Relaxed structures from a DFT study of an O vacancy near the interface of amorphous SiO2 on amorphous InGaZnO4 (model 2)

They can include metastable forms and reference structures, such as a clean host or a free molecule. Learned potentials proposed many of the starting structures, and made any amorphous part.

A periodic cell (Ga20In20O149Si35Zn20), relaxed in HSE06:
244
Lattice="11 0 0 0 11 0 0 0 26.7144" pbc="T T T"
O 6.951 1.438 0.121
In 8.367 5.713 0.066
In 0.01 9.065 0.084
O 3.536 9.115 0.085
Zn 9.021 1.166 0.189
O 7.216 3.932 0.545
Zn 10.72 3.525 0.616
O 6.74 6.902 0.731
Zn 5.887 0.129 0.931
O 6.824 9.466 0.917
O 9.754 10.577 0.984
Ga 2.555 10.573 1.084
Zn 2.714 7.621 1.216
O 9.793 7.878 1.353
O 9.501 2.41 1.73
Zn 2.334 2.607 1.749
O 4.001 6.306 1.714
O 4.243 0.04 1.793
O 1.486 9.212 1.793
O 0.978 4.101 2.04
O 1.643 0.886 2.15
O 9.066 5.347 2.062
Zn 10.739 6.553 2.337
In 8.519 9.256 2.273
Zn 10.556 0.777 2.43
In 7.916 3.445 2.596
In 5.772 6.677 2.595
O 1.522 6.869 2.932
O 3.515 3.384 2.991
In 2.881 5.311 3.202
O 6.617 2.045 3.393
O 7.49 7.663 3.464
Ga 4.572 10.291 3.475
O 8.932 10.837 3.542
Ga 1.636 8.623 3.619
O 6.78 5.1 3.663
O 3.531 8.792 3.721
Ga 8.517 6.001 3.812
O 6.366 10.215 3.784
In 0.102 3.647 3.857
Zn 4.819 2.437 4.022
O 0.156 1.662 4.217
Zn 1.917 0.836 4.254
Ga 7.363 0.692 4.433
O 9.16 4.064 4.376
O 4.481 6.301 4.42
O 10.102 6.708 4.401
O 3.874 0.657 4.492
O 0.927 10.026 4.612
Zn 10.088 0.118 5.145
O 1.564 4.682 5.088
Zn 6.896 8.704 5.136
Ga 5.762 5.191 5.354
Ga 3.716 7.757 5.434
O 4.586 3.694 5.601
O 1.779 7.805 5.552
O 8.622 1.351 5.664
O 5.023 9.042 5.961
Ga 2.785 3.629 6.109
In 0.238 6.378 6.131
O 8.326 9.555 6.137
O 2.354 1.826 6.231
O 6.67 6.774 6.201
O 6.166 0.998 6.26
In 9.007 3.267 6.396
O 7.053 4.271 6.435
In 4.315 0.103 6.512
Ga 1.104 9.486 6.467
O 10.998 10.968 6.909
O 3.939 6.708 6.997
O 9.572 5.327 7.065
Zn 7.845 0.406 7.308
Zn 6.144 2.731 7.293
O 10.882 3.01 7.326
O 2.701 9.936 7.259
Ga 0.899 1.487 7.369
Ga 7.783 5.834 7.364
Zn 5.513 7.772 7.499
O 10.884 8.329 7.492
Ga 9.068 8.868 7.628
O 2.782 4.111 7.873
O 8.012 2.315 8.13
O 1.071 6.125 8.224
Ga 2.971 5.932 8.311
O 8.344 7.396 8.478
O 4.418 0.683 8.602
Zn 0.104 4.43 8.609
O 8.345 10.139 8.805
Zn 3.31 2.539 8.926
O 1.66 1.433 9.044
O 5.39 3.109 9.045
O 5.442 8.842 9.011
O 7.165 5.312 9.078
In 3.548 9.789 9.164
Ga 0.638 7.788 9.287
O 2.558 7.849 9.562
O 4.225 5.842 9.689
Ga 8.578 2.724 9.809
Ga 5.649 4.703 9.936
Ga 8.648 6.16 9.938
O 9.932 1.524 10.064
O 9.461 4.407 10.09
O 0.371 9.484 10.103
Zn 9.77 10.589 10.077
In 7.01 8.92 10.333
In 5.287 1.406 10.431
Ga 0.656 2.002 10.454
O 1.075 3.839 10.514
O 10.435 6.897 10.495
O 3.69 2.688 10.935
Ga 3.657 7.128 11.009
O 7.366 2.14 11.126
O 3.393 10.636 11.05
O 7.875 7.095 11.344
O 6.06 10.655 11.304
Zn 10.877 5.072 11.452
O 8.673 9.709 11.557
Ga 2.694 3.991 11.664
O 5.976 4.797 11.746
O 5.272 7.907 11.678
In 1.494 10.072 11.75
O 0.717 1.006 11.967
O 2.849 5.774 11.979
O 2.72 8.377 12.337
In 7.627 0.394 12.444
In 9.636 7.886 12.409
In 4.452 9.651 12.586
Zn 6.847 3.395 12.71
In 6.446 6.475 12.951
O 0.023 6.029 13.095
O 1.875 3.521 13.196
Zn 1.775 6.935 13.183
O 0.199 9.025 13.328
O 6.184 1.758 13.48
O 8.086 4.446 13.754
In 1.062 1.714 13.879
O 2.035 10.77 13.881
O 8.351 7.42 13.981
O 10.342 3.05 14.115
O 8.595 0.204 14.156
O 5.308 10.461 14.2
In 0.839 4.649 14.632
Si 0.925 9.817 14.568
Si 5.425 0.98 14.695
Si 9.06 3.748 14.807
O 3.951 1.638 14.966
O 1.972 6.341 15.176
O 3.982 7.984 15.169
O 10.929 10.927 15.25
Si 5.425 7.218 15.276
Si 8.161 7.886 15.512
Si 9.313 10.676 15.452
O 1.661 2.873 15.625
O 6.594 8.263 15.72
O 1.52 8.846 15.687
O 8.198 2.845 15.809
O 9.937 4.816 15.847
O 9.169 9.106 15.783
Si 2.573 7.646 15.932
Si 3.199 2.58 16.041
O 6.263 1.105 16.092
O 4.086 3.921 16.157
O 5.26 6.163 16.491
O 8.448 6.749 16.628
Si 7.669 1.61 16.702
O 8.8 0.466 16.751
Si 9.402 5.607 17.211
Si 4.826 4.828 17.259
O 3.08 1.849 17.464
O 2.832 7.588 17.512
O 6.13 4.168 17.888
O 10.581 6.261 18.093
O 7.566 2.108 18.231
O 8.668 4.556 18.161
O 0.746 0.805 18.341
O 3.809 5.034 18.487
Si 2.038 1.773 18.675
Si 7.432 3.651 18.664
Si 2.718 7.983 19.075
O 1.471 3.208 19.162
O 9.922 9.792 19.241
O 3.103 9.521 19.355
Si 10.909 0.066 19.524
Si 10.974 6.618 19.64
O 1.232 7.61 19.56
O 2.946 1.124 19.848
Si 3.925 5.531 20.024
O 3.716 7.121 19.988
O 9.999 1.162 20.311
O 7.369 3.747 20.262
O 0.291 5.22 20.408
O 9.843 7.471 20.442
Si 2.65 10.649 20.429
O 1.055 10.527 20.547
Si 1.386 4.026 20.562
O 5.366 5.324 20.649
Si 9.389 9.02 20.604
O 2.808 4.735 20.869
O 7.803 9.062 20.976
Si 6.492 4.476 21.402
O 1.094 2.947 21.737
Si 9.479 0.634 21.759
O 9.925 10.03 21.812
O 7.863 0.567 21.874
O 3.298 10.543 21.874
Si 7.334 10.046 22.21
O 5.767 3.347 22.285
O 7.363 5.498 22.259
O 5.743 9.928 22.284
O 10.129 1.591 22.875
Si 4.467 10.634 22.961
Si 0.547 2.339 23.129
O 4.902 1.127 23.377
O 9.639 5.02 23.402
O 8.834 7.428 23.373
Si 8.28 5.906 23.517
Si 5.27 2.665 23.632
O 7.922 9.773 23.702
O 1.434 1.286 24.007
O 3.907 3.362 24.204
O 0.525 3.543 24.186
O 0.949 6.057 24.293
O 3.933 9.895 24.279
Si 8.91 8.683 24.393
Si 10.799 4.932 24.494
O 6.428 2.86 24.758
O 3.245 7.368 24.791
O 7.559 5.654 24.907
O 10.347 9.167 24.858
Si 4.03 8.685 25.333
Si 2.075 6.418 25.394
O 5.609 8.347 25.459
Si 1.207 1.322 25.631
Si 3.445 3.558 25.733
O 8.187 8.204 25.79
O 2.772 5.008 25.924
O 10.238 4.923 26.035
O 10.776 1.871 26.14
O 1.547 10.873 26.247
O 2.349 2.425 26.271
Si 6.34 2.902 26.378
Si 6.77 8.25 26.546
O 1.339 7.194 26.598
O 4.74 3.192 26.679

A periodic cell (Ga20In20O150Si35Zn20), relaxed in r2SCAN:
245
Lattice="11 0 0 0 11 0 0 0 26.7144" pbc="T T T"
In 8.403 5.787 0.095
In 10.998 9.048 0.078
O 6.992 1.456 0.17
O 3.533 9.065 0.158
Zn 9.033 1.176 0.25
O 7.256 3.957 0.544
Zn 10.736 3.532 0.629
O 6.714 6.915 0.744
O 6.809 9.493 0.914
Zn 5.904 0.178 0.998
O 9.752 10.564 1.008
Ga 2.552 10.529 1.115
Zn 2.669 7.572 1.245
O 9.737 7.832 1.308
Zn 2.368 2.561 1.74
O 3.964 6.25 1.693
O 4.234 0.062 1.805
O 9.547 2.425 1.804
O 1.449 9.186 1.82
O 1.031 4.081 2.03
O 9.08 5.343 2.099
O 1.63 0.86 2.165
In 8.497 9.254 2.284
Zn 10.704 6.582 2.372
Zn 10.569 0.745 2.463
In 7.899 3.454 2.604
In 5.727 6.674 2.594
O 1.495 6.845 2.946
O 3.542 3.341 2.983
In 2.842 5.256 3.196
O 6.601 2.031 3.393
O 7.471 7.663 3.456
Ga 4.571 10.282 3.477
Ga 1.632 8.598 3.645
O 8.939 10.852 3.555
O 6.753 5.088 3.651
O 3.538 8.774 3.712
In 0.061 3.624 3.807
Ga 8.494 6.001 3.847
O 6.372 10.22 3.767
Zn 4.818 2.424 4.056
Zn 1.926 0.831 4.255
O 0.183 1.654 4.273
O 9.149 4.086 4.41
O 4.439 6.276 4.414
O 10.072 6.771 4.412
O 3.86 0.647 4.501
Ga 7.364 0.702 4.462
O 0.922 10.024 4.621
O 1.534 4.656 5.1
Zn 6.892 8.707 5.113
Zn 10.083 0.117 5.163
Ga 5.725 5.17 5.343
Ga 3.724 7.734 5.45
O 4.542 3.682 5.636
O 1.798 7.787 5.555
O 8.647 1.39 5.675
O 5.027 9.038 5.968
In 0.217 6.352 6.135
O 6.657 6.769 6.112
O 8.312 9.598 6.102
O 6.184 0.986 6.238
Ga 2.747 3.644 6.164
O 2.396 1.818 6.328
O 7.032 4.25 6.404
In 4.305 0.096 6.519
In 9.058 3.299 6.454
Ga 1.093 9.481 6.463
O 10.982 10.97 6.934
O 4.012 6.667 7.013
O 9.529 5.35 7.054
Zn 7.88 0.426 7.308
Zn 6.171 2.713 7.266
Ga 7.742 5.831 7.309
O 2.688 9.906 7.271
Ga 0.898 1.466 7.411
O 10.92 3.025 7.448
O 10.862 8.333 7.441
Zn 5.591 7.777 7.48
Ga 9.042 8.855 7.58
O 2.688 4.14 7.961
O 8.051 2.307 8.152
O 1.092 6.149 8.173
Ga 2.997 6.041 8.37
O 8.207 7.421 8.376
O 4.439 0.624 8.594
Zn 0.563 4.335 8.706
O 8.368 10.144 8.788
Zn 3.36 2.483 8.855
O 5.376 3.086 8.982
O 7.199 5.251 9.042
O 1.669 1.433 9.09
O 5.416 8.732 9.059
Ga 0.652 7.825 9.224
In 3.549 9.724 9.174
O 2.585 7.757 9.547
Ga 8.608 2.723 9.838
O 4.181 5.766 9.806
Ga 8.745 6.131 9.817
Ga 5.672 4.66 9.901
O 0.503 9.582 10.03
Zn 9.824 10.57 10.029
O 9.953 1.502 10.184
O 10.338 7.068 10.245
O 9.405 4.375 10.3
In 7.05 8.925 10.289
In 5.298 1.347 10.429
Ga 0.686 1.966 10.522
O 1.052 3.825 10.731
O 3.683 2.617 10.844
O 7.336 2.126 11.095
Ga 3.715 7.086 11.135
O 3.488 10.591 11.061
O 7.89 7.104 11.171
O 6.092 10.604 11.309
O 8.733 9.726 11.526
Ga 2.747 3.916 11.629
O 5.915 4.73 11.735
In 1.571 10.107 11.74
Zn 10.533 4.664 11.915
O 5.314 7.859 11.871
O 0.92 1.104 12.105
O 2.991 5.679 12.219
In 9.668 7.928 12.238
O 2.716 8.261 12.281
In 7.628 0.377 12.444
Zn 6.942 3.382 12.656
In 4.412 9.646 12.748
In 6.702 6.4 12.763
O 10.793 6.284 12.857
Zn 1.474 7.035 13.161
O 0.307 9.062 13.292
O 2.565 3.423 13.398
O 6.195 1.838 13.488
O 8.081 4.725 13.546
O 10.346 3.456 13.614
O 8.181 7.565 13.827
O 2.445 10.491 13.797
O 8.987 0.718 13.854
In 0.953 2.093 13.901
In 3.468 5.064 14.249
O 5.62 10.474 14.187
O 5.284 6.204 14.398
Si 1.142 9.85 14.479
Si 9.182 4.091 14.584
Si 5.625 0.991 14.756
O 0.174 0.065 15.001
O 2.18 6.49 15.075
Si 9.53 10.976 15.148
O 4.165 1.532 15.226
O 8.98 9.484 15.336
O 8.316 3.022 15.446
Si 8.178 8.096 15.353
O 4.035 8.229 15.598
O 1.657 2.481 15.736
Si 5.308 7.227 15.691
O 1.441 8.904 15.747
O 9.866 5.013 15.756
O 6.608 8.141 15.783
Si 2.531 7.758 16.043
O 6.604 1.148 16.054
Si 3.182 2.412 16.139
O 3.898 3.982 16.148
O 9.194 0.775 16.503
Si 7.993 1.851 16.504
O 8.866 7.227 16.511
O 5.11 6.22 16.947
Si 9.407 5.829 17.084
Si 4.667 4.744 17.423
O 2.565 7.514 17.625
O 3.19 1.952 17.674
O 5.93 3.887 17.865
O 8.25 5.057 17.912
O 7.98 2.412 18.018
O 10.566 6.168 18.163
O 0.768 0.783 18.409
Si 7.411 3.826 18.527
O 3.646 4.835 18.645
Si 2.038 1.772 18.79
Si 2.589 7.92 19.192
O 1.415 3.186 19.264
O 9.883 9.779 19.263
O 3.007 9.456 19.454
Si 10.874 0.054 19.566
Si 10.867 6.55 19.718
O 1.141 7.536 19.773
O 2.911 1.082 19.971
O 3.661 7.044 20.008
O 7.38 3.865 20.137
Si 3.812 5.452 20.144
O 9.948 1.142 20.356
O 9.702 7.43 20.444
O 0.143 5.15 20.51
Si 2.578 10.604 20.528
Si 9.306 8.995 20.612
O 0.98 10.508 20.631
Si 1.276 3.992 20.663
O 5.275 5.242 20.72
O 2.673 4.739 21.031
O 7.715 9.058 20.975
Si 6.506 4.452 21.375
Si 9.414 0.599 21.799
O 1.006 2.87 21.794
O 9.841 9.986 21.842
O 7.791 0.55 21.897
O 3.213 10.482 21.979
Si 7.259 10.025 22.231
O 5.876 3.256 22.259
O 7.356 5.478 22.255
O 5.668 9.89 22.328
O 10.056 1.527 22.95
Si 4.415 10.62 23.027
Si 0.479 2.276 23.194
O 4.881 1.117 23.393
O 9.631 4.999 23.41
O 8.82 7.415 23.373
Si 8.269 5.888 23.525
Si 5.316 2.645 23.627
O 7.861 9.748 23.72
O 1.398 1.229 24.044
O 3.963 3.381 24.196
O 0.488 3.496 24.237
O 0.949 6.023 24.291
Si 8.883 8.675 24.392
O 3.897 9.927 24.381
Si 10.788 4.909 24.509
O 6.47 2.829 24.764
O 3.227 7.364 24.818
O 10.322 9.177 24.848
O 7.562 5.641 24.927
Si 2.063 6.393 25.406
Si 4.01 8.675 25.385
O 5.593 8.342 25.461
Si 1.217 1.284 25.671
Si 3.474 3.541 25.729
O 8.171 8.191 25.798
O 2.761 4.976 25.926
O 10.241 4.922 26.058
O 10.798 1.851 26.209
O 2.393 2.378 26.267
O 1.543 10.823 26.276
Si 6.379 2.917 26.386
O 1.308 7.166 26.607
Si 6.75 8.264 26.556
O 4.773 3.195 26.68

A periodic cell (Ga40In40O299Si70Zn40, charge +2), relaxed in HSE06:
489
Lattice="11 11 0 -11 11 0 0 0 26.7144" pbc="T T T"
O 4.739 14.167 0.004
In -2.647 16.69 0.043
In -2.633 5.708 0.056
O -7.458 9.087 0.078
In 0.006 9.052 0.059
O 3.539 9.069 0.128
O -4.043 12.419 0.135
In 0.011 20.048 0.053
Zn -1.986 12.155 0.209
Zn 9.022 12.167 0.204
O 6.965 12.429 0.184
O -3.779 14.912 0.544
Zn -0.263 3.521 0.619
O -3.779 3.928 0.57
Zn -0.278 14.511 0.613
O -4.28 6.878 0.717
O 6.739 6.876 0.725
O -4.169 9.443 0.905
O 6.842 9.444 0.907
Zn -5.121 11.094 0.9
Zn 5.888 11.094 0.929
O -1.242 10.562 0.983
O 9.765 10.567 0.969
Ga -8.433 10.536 1.066
Ga 2.551 10.539 1.1
Zn 2.695 7.585 1.234
Zn 2.719 18.594 1.205
O -1.201 7.864 1.331
O -1.192 18.879 1.349
Zn 2.363 2.594 1.732
O 4.001 6.278 1.718
Zn 2.341 13.583 1.745
O 4.007 17.291 1.727
O -1.467 2.41 1.756
O 1.48 9.188 1.819
O -6.752 11.018 1.789
O 4.242 11.031 1.793
O -1.488 13.405 1.758
O 1.508 20.184 1.796
O 1.01 4.089 2.039
O 0.992 15.087 2.026
O -1.919 5.351 2.059
O -9.35 11.869 2.113
O -1.927 16.345 2.062
O 1.647 11.864 2.164
Zn -0.243 6.558 2.322
In -2.466 9.242 2.256
In 8.541 9.262 2.259
Zn -0.25 17.546 2.312
Zn -0.422 0.769 2.41
Zn -0.423 11.758 2.426
In -3.058 3.455 2.605
In -5.219 6.675 2.593
In 5.773 6.67 2.584
In -3.077 14.453 2.597
O 1.521 17.84 2.946
O 1.534 6.851 2.957
O -7.489 14.35 3.025
O 3.491 14.354 3.026
In 2.89 5.287 3.207
In 2.889 16.293 3.201
O -3.502 7.668 3.45
O 7.498 7.668 3.439
O -4.367 13.052 3.408
O 6.638 13.064 3.408
Ga -6.41 10.28 3.473
Ga 4.585 10.297 3.471
O -2.04 10.823 3.537
O 8.959 10.858 3.526
Ga 1.654 8.61 3.642
Ga 1.68 19.594 3.612
O -4.197 5.108 3.664
O -7.427 8.77 3.729
O -4.206 16.099 3.654
Ga -2.459 6.016 3.806
O 3.554 8.796 3.753
O -4.618 10.216 3.795
O 6.382 10.233 3.777
In 0.104 14.633 3.828
Ga -2.472 17.017 3.801
In 0.133 3.628 3.851
Zn -6.164 13.421 4.042
Zn 4.837 13.431 4.021
O 0.237 1.65 4.241
Zn -9.043 11.786 4.153
O 0.172 12.659 4.237
Zn 1.936 11.839 4.263
O -1.796 4.084 4.379
O 4.485 6.294 4.421
O -0.886 6.75 4.401
Ga -3.591 11.683 4.391
Ga 7.4 11.707 4.424
O -1.817 15.077 4.401
O 4.482 17.283 4.442
O -0.899 17.72 4.426
O -7.124 11.641 4.49
O 3.894 11.649 4.512
O 0.946 10.022 4.635
O 0.965 21.007 4.595
O 1.588 4.664 5.113
Zn -4.098 8.705 5.128
Zn 6.92 8.716 5.094
Zn -0.886 11.12 5.148
Zn 10.12 11.139 5.124
O 1.559 15.674 5.095
Ga -5.222 16.188 5.334
Ga 5.779 16.181 5.34
Ga 3.75 7.752 5.448
Ga -7.245 7.739 5.467
O 1.812 7.799 5.574
O 8.671 12.405 5.644
O -6.388 14.701 5.626
O 4.608 14.682 5.602
O 1.831 18.79 5.554
O -2.373 12.35 5.655
O -5.968 9.049 6.001
O 5.073 9.037 5.993
Ga 2.825 3.644 6.13
In 0.241 6.383 6.127
O 6.692 6.771 6.141
O -2.665 9.568 6.127
O 8.357 9.599 6.063
Ga 2.805 14.634 6.098
In 0.29 17.35 6.102
O -4.321 6.8 6.169
O 2.361 12.836 6.238
O -4.849 11.998 6.304
O 6.209 11.994 6.264
In -1.934 3.327 6.415
O -3.933 4.285 6.428
O -8.498 12.825 6.355
In -1.969 14.265 6.397
O -3.929 15.261 6.428
Ga 1.147 20.48 6.433
Ga 1.135 9.499 6.479
In -6.712 11.131 6.537
In 4.361 11.076 6.512
O 0.022 10.987 6.93
O 0.031 21.963 6.895
O -1.451 5.379 7.047
O 4.029 6.707 7.014
O 3.984 17.707 7.07
O -1.415 16.365 7.157
Ga 0.953 1.461 7.34
O -0.023 3.021 7.268
Ga -3.231 5.858 7.334
O -8.293 9.921 7.301
O 2.739 9.906 7.276
Zn -3.154 11.406 7.278
Zn 7.917 11.47 7.265
Zn -4.828 13.718 7.305
Zn 6.181 13.737 7.263
Ga -3.229 16.832 7.315
Ga 0.905 12.526 7.369
O -0.123 14.044 7.4
O -0.081 19.332 7.431
Zn -5.439 7.784 7.512
Zn 5.595 7.793 7.505
O -0.08 8.356 7.52
Ga -1.88 19.87 7.511
Ga -1.885 8.875 7.586
O 2.77 4.162 7.924
O 2.832 15.1 7.866
O -2.949 13.316 8.129
O 8.074 13.364 8.127
O 1.139 6.177 8.186
O 1.117 17.126 8.19
Ga 3.044 6.057 8.365
Ga 2.996 16.906 8.354
O -2.773 18.494 8.377
Zn 0.737 4.276 8.484
O -2.665 7.451 8.478
O 4.469 11.597 8.605
Zn 0.01 15.537 8.643
O 8.466 10.184 8.72
O -6.569 11.619 8.673
O -2.566 10.169 8.781
Zn -7.626 13.5 8.91
Zn 3.381 13.511 8.854
O -9.34 12.494 9.047
O 1.697 12.464 9.035
O 5.439 14.052 9.026
O -3.93 5.414 9.051
O -5.533 8.733 9.11
O 5.43 8.7 9.143
O -5.599 14.046 9.067
O -3.776 16.303 9.056
In -7.41 9.716 9.193
In 3.555 9.734 9.183
Ga 0.709 18.835 9.209
Ga 0.686 7.791 9.3
O 2.633 7.768 9.591
O 2.611 18.797 9.632
Ga -2.439 2.756 9.833
O 4.261 5.79 9.768
Ga -2.368 13.703 9.797
Ga -2.228 17.186 9.781
Ga -2.347 6.15 9.881
Zn 9.949 10.633 9.946
Ga -5.3 15.655 9.886
Ga 5.622 15.651 9.912
O 4.058 16.663 9.889
Zn -1.056 10.578 9.989
O 0.558 20.572 10.037
O -1.076 1.562 10.1
In 7.221 9 10.088
O 0.564 9.519 10.127
O -1.006 12.515 10.095
In -3.819 8.968 10.197
O -1.506 15.395 10.165
O -0.633 18.088 10.211
O -1.757 4.425 10.353
Ga 0.715 13.033 10.444
Ga 0.651 2.028 10.46
O 1.055 3.874 10.467
O -0.552 6.917 10.45
In 5.253 12.303 10.455
In -5.797 12.303 10.553
O 3.701 13.654 10.848
O 1.05 14.84 10.802
O -7.341 13.687 10.955
Ga 3.708 7.045 11.119
O -7.476 10.613 11.107
O 3.531 10.643 11.076
O -3.562 13.108 11.125
O 7.324 13.074 11.108
O -3.066 18.18 11.137
Ga 3.615 18.078 11.168
O -3.086 7.151 11.274
O -4.845 10.548 11.315
O 6.163 10.518 11.288
Zn -0.193 5.073 11.403
O 8.819 9.773 11.442
O -2.16 9.716 11.48
Ga 2.746 14.962 11.615
Ga 2.662 4 11.659
O -4.991 15.704 11.714
O 5.949 15.702 11.744
In -9.41 10.118 11.77
In 1.611 10.167 11.839
O -5.753 7.742 11.894
O 0.754 1.022 11.957
O 2.751 5.774 12.03
O 0.844 12.116 12.002
Zn -0.403 15.63 11.955
O 5.262 7.613 12.08
In -1.308 18.978 12.173
O 2.78 8.41 12.335
In -3.246 11.379 12.334
O 2.885 16.725 12.277
In -1.35 7.9 12.384
O -8.31 8.356 12.398
In 7.722 11.378 12.35
In -6.448 9.576 12.643
In 4.609 9.562 12.558
Zn -4.143 14.297 12.702
Zn 6.803 14.279 12.706
In -4.173 17.32 12.652
In -4.363 6.354 12.79
O -0.286 17.316 12.837
O 1.734 3.559 13.137
O -0.067 6.079 13.054
Zn 1.665 7.056 13.146
Zn 1.414 18.06 13.207
O -4.944 12.688 13.295
O 0.203 20.088 13.308
O 0.247 8.943 13.354
O 2.586 14.422 13.376
O 6.121 12.647 13.454
O -0.683 14.339 13.576
O -3.019 15.571 13.7
O -3.063 4.438 13.796
In 1.082 12.984 13.847
In 0.992 1.756 13.877
O -2.805 7.336 13.929
O -8.978 10.839 13.923
O 1.929 10.829 13.949
O -2.994 18.536 13.87
O -0.766 3.074 14.05
O -2.769 10.777 14.143
O 8.528 11.286 14.143
O 5.201 10.38 14.284
O -5.918 10.525 14.314
In 3.361 16.056 14.305
O -5.808 6.155 14.422
In 0.731 4.713 14.566
Si 0.807 9.886 14.591
Si -5.677 12.071 14.621
Si -1.826 14.886 14.619
Si 0.89 20.89 14.557
Si 5.423 11.904 14.726
Si -2.027 3.733 14.806
O -7.095 12.864 14.892
O -0.334 10.888 15.146
O 4.036 12.647 15.135
O 2.057 17.48 15.081
O 1.828 6.457 15.182
O 10.874 11.006 15.196
O 3.834 8.119 15.442
Si -1.891 10.492 15.419
Si 9.276 10.717 15.401
O -2.532 13.651 15.417
Si -2.928 18.927 15.427
Si -2.951 7.742 15.498
O 1.57 2.993 15.591
O -7.084 8.209 15.563
O 9.107 9.123 15.61
Si -5.824 7.213 15.686
O -4.512 8.119 15.707
O 1.567 13.554 15.71
O 1.355 19.909 15.726
O -1.127 4.785 15.842
O 6.508 8.394 15.822
O -1.912 8.919 15.81
O 1.352 8.97 15.811
O 8.161 13.799 15.82
O -1.179 15.841 15.784
O -4.773 12.378 15.944
Si -7.888 13.723 16
Si 2.426 18.754 16.03
Si 2.306 7.716 16.053
Si 5.173 7.655 16.093
O 6.306 11.969 16.096
Si 3.085 13.453 16.139
O 3.929 4.13 16.169
O 3.811 15.011 16.219
Si -3.279 12.676 16.484
O -2.632 17.802 16.511
O -2.709 6.594 16.603
O -2.421 11.328 16.672
Si 7.662 12.556 16.723
O 5.217 6.293 16.83
O 8.808 11.426 16.76
O -6.056 6.275 16.978
Si -1.654 16.65 17.107
Si -1.681 5.535 17.225
Si 4.692 4.821 17.393
O -7.993 12.947 17.4
Si 4.674 15.759 17.44
O 2.672 7.573 17.61
O 3.113 12.897 17.636
O 2.447 18.497 17.6
O 6.077 15.046 17.651
O -4.997 15.083 17.851
O -3.275 13.253 17.987
O -0.513 17.317 18.041
O -0.527 6.239 18.104
O -2.506 15.752 18.12
O -2.407 4.483 18.174
O 7.514 13.053 18.249
O 0.685 0.837 18.331
O 0.722 11.771 18.416
O 3.7 4.997 18.619
Si -8.995 12.775 18.645
Si 7.309 14.607 18.608
Si -3.612 14.694 18.585
Si 1.985 12.769 18.779
O 3.823 15.692 18.78
O 1.466 3.199 19.195
Si 2.587 7.958 19.2
O 1.377 14.193 19.225
Si 2.527 18.902 19.162
O -1.114 20.805 19.224
O -1.117 9.753 19.268
O -8.042 9.43 19.409
O 2.993 9.494 19.434
Si 10.843 11.102 19.523
Si -0.149 11.036 19.583
Si -0.207 17.576 19.634
Si -0.154 6.555 19.676
O 1.12 7.538 19.664
O -8.042 12.057 19.736
O 1.091 18.517 19.765
O 3.623 18.021 19.921
O 2.872 12.109 19.964
O 3.645 7.108 20.053
Si 3.832 5.514 20.158
O -3.731 14.696 20.18
O 7.069 14.821 20.16
Si 3.767 16.455 20.218
O -1.097 1.171 20.313
O 0.167 5.143 20.409
O -1.289 7.418 20.444
Si -8.412 10.643 20.421
O -1.08 12.12 20.359
O 0.021 16.139 20.363
O -1.354 18.459 20.373
Si 2.566 10.633 20.526
Si 1.302 3.989 20.601
Si -1.7 8.981 20.615
O 0.974 10.505 20.637
O -10.01 10.617 20.567
Si 1.171 15.013 20.609
Si -1.705 20.03 20.567
O -5.713 16.283 20.732
O 7.71 9.107 20.937
O 2.683 4.755 20.98
O -3.288 9.035 20.963
O 2.528 15.805 21.002
O 5.124 16.337 21.025
Si -4.538 15.406 21.391
Si 6.383 15.459 21.472
O 1.03 2.879 21.74
O -1.168 9.973 21.837
O 9.853 10.011 21.787
Si -1.605 11.582 21.804
Si 9.416 11.62 21.77
O 0.907 13.907 21.759
O -7.755 10.592 21.863
O -3.222 11.524 21.898
O 7.801 11.568 21.912
O 3.234 10.498 21.953
O -3.613 5.427 22.236
Si -3.748 9.999 22.218
Si 7.274 10.042 22.223
O -3.62 16.407 22.22
O -5.338 9.878 22.281
O 5.686 9.905 22.317
O 5.825 14.227 22.332
O -5.226 14.256 22.274
O -0.915 1.546 22.899
O -0.965 12.513 22.947
Si -6.595 10.609 22.964
Si 4.42 10.599 23.022
Si 0.506 2.287 23.149
Si 0.447 13.284 23.174
O -2.217 18.395 23.334
O -1.347 4.995 23.392
O -2.183 7.391 23.355
O -6.122 12.077 23.427
O -1.352 16.009 23.394
Si -2.718 5.862 23.504
O 4.861 12.08 23.459
Si -2.733 16.861 23.49
Si -5.731 13.616 23.643
O -3.151 9.71 23.704
O 7.89 9.735 23.697
Si 5.278 13.609 23.688
O -9.595 12.238 24.014
O 1.381 12.242 24.018
O 0.516 3.504 24.192
O -7.084 14.344 24.202
O 3.929 14.352 24.232
O 0.471 14.489 24.23
O 0.957 6.02 24.298
O -7.146 9.838 24.257
O 3.889 9.856 24.335
O 0.961 17.005 24.299
Si -2.119 8.646 24.377
Si -2.112 19.64 24.367
Si -0.199 4.901 24.495
Si -0.211 15.907 24.503
O 3.253 7.319 24.825
O -0.689 9.155 24.84
O -4.57 13.823 24.762
O 6.435 13.807 24.81
O 3.261 18.306 24.81
O -0.67 20.116 24.828
O -3.439 5.603 24.893
O -3.456 16.604 24.878
Si -6.98 8.649 25.322
Si 2.07 6.377 25.412
O -5.391 8.354 25.439
Si 4.022 8.641 25.371
Si 2.077 17.372 25.407
O 5.607 8.328 25.466
Si 1.202 1.286 25.639
Si 1.201 12.283 25.647
Si 3.448 3.523 25.731
O -2.82 8.147 25.781
Si 3.451 14.525 25.758
O -2.814 19.149 25.774
O 2.756 4.961 25.942
O -0.764 4.902 26.034
O -0.777 15.915 26.043
O 2.757 15.963 25.96
O -0.217 1.854 26.16
O -9.469 10.828 26.244
O -0.218 12.84 26.181
O 2.364 2.375 26.265
O 1.539 10.829 26.261
O 2.361 13.374 26.274
Si -4.657 13.878 26.382
Si 6.342 13.883 26.426
Si -4.239 8.227 26.534
Si 6.776 8.225 26.542
O 1.326 7.163 26.607
O 1.336 18.167 26.598
O -6.258 14.164 26.682
